Relaxed structures from a DFT study of acac adsorbed on Mo(110)

They can include metastable forms and reference structures, such as a clean host or a free molecule. Learned potentials proposed many of the starting structures, and made any amorphous part.

A slab (C5H7Mo64O2), relaxed in rev-vdW-DF2 with the first 32 atoms held:
78
Lattice="10.9074 0 0 -3.6358 10.2836 0 0 0 25" pbc="T T F"
Mo 0 0 6
Mo 2.727 0 6
Mo 5.454 0 6
Mo 8.181 0 6
Mo -0.909 2.571 6
Mo 1.818 2.571 6
Mo 4.545 2.571 6
Mo 7.272 2.571 6
Mo -1.818 5.142 6
Mo 0.909 5.142 6
Mo 3.636 5.142 6
Mo 6.363 5.142 6
Mo -2.727 7.713 6
Mo 0 7.713 6
Mo 2.727 7.713 6
Mo 5.454 7.713 6
Mo 0.909 1.285 8.226
Mo 3.636 1.285 8.226
Mo 6.363 1.285 8.226
Mo 9.089 1.285 8.226
Mo 0 3.856 8.226
Mo 2.727 3.856 8.226
Mo 5.454 3.856 8.226
Mo 8.181 3.856 8.226
Mo -0.909 6.427 8.226
Mo 1.818 6.427 8.226
Mo 4.545 6.427 8.226
Mo 7.272 6.427 8.226
Mo -1.818 8.998 8.226
Mo 0.909 8.998 8.226
Mo 3.636 8.998 8.226
Mo 6.363 8.998 8.226
Mo 5.473 0.013 10.444
Mo 0.881 5.118 10.426
Mo 9.071 5.126 10.432
Mo 8.187 0.017 10.457
Mo -0.907 2.562 10.466
Mo 1.829 2.56 10.46
Mo 4.553 2.573 10.454
Mo 7.271 2.58 10.465
Mo 3.618 5.138 10.47
Mo 6.348 5.156 10.465
Mo -2.711 7.705 10.46
Mo 0.012 7.698 10.49
Mo 2.732 7.709 10.496
Mo 5.445 7.712 10.472
Mo -3.629 10.281 10.456
Mo -0.889 10.272 10.48
Mo 0.941 1.277 12.618
Mo 3.662 1.308 12.605
Mo 6.387 1.291 12.606
Mo 9.107 1.303 12.59
Mo 0.009 3.849 12.557
Mo 2.748 3.808 12.604
Mo 5.444 3.879 12.598
Mo 8.195 3.889 12.587
Mo -0.878 6.421 12.643
Mo 7.275 6.429 12.586
Mo -1.892 9.049 12.642
Mo 6.453 9.003 12.585
Mo 3.629 9.086 12.626
Mo 1.827 6.339 12.691
Mo 4.588 6.465 12.721
Mo 0.976 9.068 12.683
O -0.528 8.077 14.038
O 4.078 7.752 14.313
C 0.358 7.042 14.538
C 1.706 7.65 14.466
C 2.976 6.934 14.64
H 1.737 8.752 14.738
H -1.245 6.072 15.613
H 4.232 5.549 15.702
C 3.26 6.047 15.828
C -0.196 6.366 15.77
H 2.497 5.267 15.938
H 0.372 5.455 15.996
H -0.145 7.047 16.638
H 3.293 6.65 16.754

A slab (C5H7Mo64O2), relaxed in rev-vdW-DF2 with the first 32 atoms held:
78
Lattice="10.9074 0 0 -3.6358 10.2836 0 0 0 25" pbc="T T F"
Mo 0 0 6
Mo 2.727 0 6
Mo 5.454 0 6
Mo 8.181 0 6
Mo -0.909 2.571 6
Mo 1.818 2.571 6
Mo 4.545 2.571 6
Mo 7.272 2.571 6
Mo -1.818 5.142 6
Mo 0.909 5.142 6
Mo 3.636 5.142 6
Mo 6.363 5.142 6
Mo -2.727 7.713 6
Mo 0 7.713 6
Mo 2.727 7.713 6
Mo 5.454 7.713 6
Mo 0.909 1.285 8.226
Mo 3.636 1.285 8.226
Mo 6.363 1.285 8.226
Mo 9.089 1.285 8.226
Mo 0 3.856 8.226
Mo 2.727 3.856 8.226
Mo 5.454 3.856 8.226
Mo 8.181 3.856 8.226
Mo -0.909 6.427 8.226
Mo 1.818 6.427 8.226
Mo 4.545 6.427 8.226
Mo 7.272 6.427 8.226
Mo -1.818 8.998 8.226
Mo 0.909 8.998 8.226
Mo 3.636 8.998 8.226
Mo 6.363 8.998 8.226
Mo 0.011 0.025 10.431
Mo 2.734 0.002 10.441
Mo -0.893 2.581 10.432
Mo 4.553 2.573 10.443
Mo 3.639 5.124 10.448
Mo 0.003 7.711 10.45
Mo 1.825 2.575 10.466
Mo 7.294 2.557 10.486
Mo 0.907 5.139 10.467
Mo 6.356 5.144 10.47
Mo 9.083 5.141 10.46
Mo 2.727 7.688 10.453
Mo 5.432 7.711 10.506
Mo 8.172 7.714 10.453
Mo 1.833 10.278 10.46
Mo 4.55 10.272 10.515
Mo 0.914 1.304 12.57
Mo 3.67 1.278 12.585
Mo 6.28 1.293 12.638
Mo -0.011 3.851 12.591
Mo 2.753 3.866 12.595
Mo 5.455 3.88 12.599
Mo 8.183 3.857 12.608
Mo -0.912 6.421 12.606
Mo 1.804 6.4 12.573
Mo 7.33 6.374 12.624
Mo -1.818 8.988 12.587
Mo 0.881 8.966 12.582
Mo 9.147 1.265 12.719
Mo 4.582 6.437 12.681
Mo 3.504 8.956 12.724
Mo 6.503 8.996 12.664
O 7.103 0.2 14.219
O 4.52 7.923 14.262
C 8.34 0.69 14.71
C 5.723 8.525 14.69
C 5.765 9.975 14.794
H 6.61 6.665 15.347
H 10.267 0.036 15.367
H 7.47 2.456 15.586
C 6.467 7.699 15.709
C 8.175 1.656 15.857
H 7.456 8.129 15.915
H 9.14 2.118 16.107
H 5.891 7.648 16.651
H 7.789 1.133 16.75

A slab (C5H7Mo64O2), relaxed in rev-vdW-DF2 with the first 32 atoms held:
78
Lattice="10.9074 0 0 -3.6358 10.2836 0 0 0 25" pbc="T T F"
Mo 0 0 6
Mo 2.727 0 6
Mo 5.454 0 6
Mo 8.181 0 6
Mo -0.909 2.571 6
Mo 1.818 2.571 6
Mo 4.545 2.571 6
Mo 7.272 2.571 6
Mo -1.818 5.142 6
Mo 0.909 5.142 6
Mo 3.636 5.142 6
Mo 6.363 5.142 6
Mo -2.727 7.713 6
Mo 0 7.713 6
Mo 2.727 7.713 6
Mo 5.454 7.713 6
Mo 0.909 1.285 8.226
Mo 3.636 1.285 8.226
Mo 6.363 1.285 8.226
Mo 9.089 1.285 8.226
Mo 0 3.856 8.226
Mo 2.727 3.856 8.226
Mo 5.454 3.856 8.226
Mo 8.181 3.856 8.226
Mo -0.909 6.427 8.226
Mo 1.818 6.427 8.226
Mo 4.545 6.427 8.226
Mo 7.272 6.427 8.226
Mo -1.818 8.998 8.226
Mo 0.909 8.998 8.226
Mo 3.636 8.998 8.226
Mo 6.363 8.998 8.226
Mo -0.901 2.573 10.441
Mo 7.282 2.596 10.431
Mo 0.917 5.144 10.444
Mo 6.378 5.151 10.433
Mo 0.002 7.695 10.447
Mo -3.632 10.282 10.45
Mo 8.173 0.001 10.452
Mo 1.833 2.565 10.46
Mo 4.55 2.559 10.514
Mo -1.811 5.145 10.466
Mo 3.658 5.127 10.487
Mo 2.72 7.715 10.471
Mo 5.447 7.711 10.46
Mo 8.179 7.709 10.467
Mo -0.908 10.259 10.453
Mo 1.797 10.281 10.505
Mo 0.884 1.254 12.582
Mo 9.092 1.275 12.587
Mo 0.036 3.849 12.585
Mo 2.646 3.866 12.638
Mo 8.185 3.875 12.571
Mo -0.883 6.436 12.594
Mo 4.548 6.427 12.608
Mo 7.261 6.422 12.591
Mo 1.819 6.451 12.599
Mo 3.695 8.945 12.624
Mo -1.831 8.972 12.573
Mo 6.359 8.992 12.606
Mo 3.507 1.244 12.725
Mo 6.505 1.281 12.659
Mo 5.513 3.835 12.722
Mo 0.944 9.008 12.681
O 3.487 2.776 14.213
O 4.521 0.207 14.263
C 5.729 0.802 14.687
C 4.723 3.255 14.716
C 5.778 2.251 14.8
H 2.984 9.219 15.323
H 6.647 2.591 15.371
H 3.862 5.026 15.592
C 2.84 10.25 15.696
H 7.464 0.395 15.908
C 4.559 4.22 15.864
H 5.527 4.673 16.12
H 2.264 10.186 16.637
H 4.167 3.697 16.755

A slab (C5H7Mo64O2), relaxed in rev-vdW-DF2 with the first 32 atoms held:
78
Lattice="10.9074 0 0 -3.6358 10.2836 0 0 0 25" pbc="T T F"
Mo 0 0 6
Mo 2.727 0 6
Mo 5.454 0 6
Mo 8.181 0 6
Mo -0.909 2.571 6
Mo 1.818 2.571 6
Mo 4.545 2.571 6
Mo 7.272 2.571 6
Mo -1.818 5.142 6
Mo 0.909 5.142 6
Mo 3.636 5.142 6
Mo 6.363 5.142 6
Mo -2.727 7.713 6
Mo 0 7.713 6
Mo 2.727 7.713 6
Mo 5.454 7.713 6
Mo 0.909 1.285 8.226
Mo 3.636 1.285 8.226
Mo 6.363 1.285 8.226
Mo 9.089 1.285 8.226
Mo 0 3.856 8.226
Mo 2.727 3.856 8.226
Mo 5.454 3.856 8.226
Mo 8.181 3.856 8.226
Mo -0.909 6.427 8.226
Mo 1.818 6.427 8.226
Mo 4.545 6.427 8.226
Mo 7.272 6.427 8.226
Mo -1.818 8.998 8.226
Mo 0.909 8.998 8.226
Mo 3.636 8.998 8.226
Mo 6.363 8.998 8.226
Mo 4.541 2.552 10.432
Mo 7.251 2.552 10.431
Mo 0.018 7.716 10.447
Mo 2.727 7.705 10.443
Mo -3.633 10.281 10.45
Mo 4.545 10.276 10.441
Mo 2.729 0.003 10.467
Mo 1.817 2.578 10.46
Mo 9.995 2.578 10.453
Mo 0.904 5.148 10.471
Mo 3.656 5.126 10.487
Mo 6.375 5.141 10.515
Mo -1.823 5.163 10.506
Mo -2.703 7.72 10.453
Mo 5.464 7.7 10.46
Mo 1.817 10.276 10.466
Mo 0.914 1.291 12.606
Mo 3.637 1.297 12.591
Mo 6.347 1.274 12.57
Mo 9.1 1.288 12.587
Mo 0.07 3.818 12.624
Mo 2.727 3.854 12.608
Mo 1.795 6.418 12.599
Mo 4.51 6.503 12.638
Mo -1.797 9.019 12.573
Mo 0.908 8.97 12.594
Mo 3.654 8.968 12.585
Mo 6.384 9.035 12.582
Mo 8.229 3.724 12.663
Mo 5.492 3.809 12.719
Mo -0.906 6.39 12.682
Mo 7.267 6.564 12.724
O 5.815 6.087 14.218
O 8.579 5.947 14.26
C 8.414 4.612 14.688
C 5.766 4.758 14.71
C 7.059 4.089 14.793
H -0.445 4.395 15.348
H 7.023 3.158 15.366
H 3.81 4.989 15.588
C -1.469 4.188 15.71
H 9.361 3.114 15.923
C 4.8 4.594 15.859
H 4.689 3.531 16.114
H -1.613 4.753 16.649
H 5.165 5.135 16.751
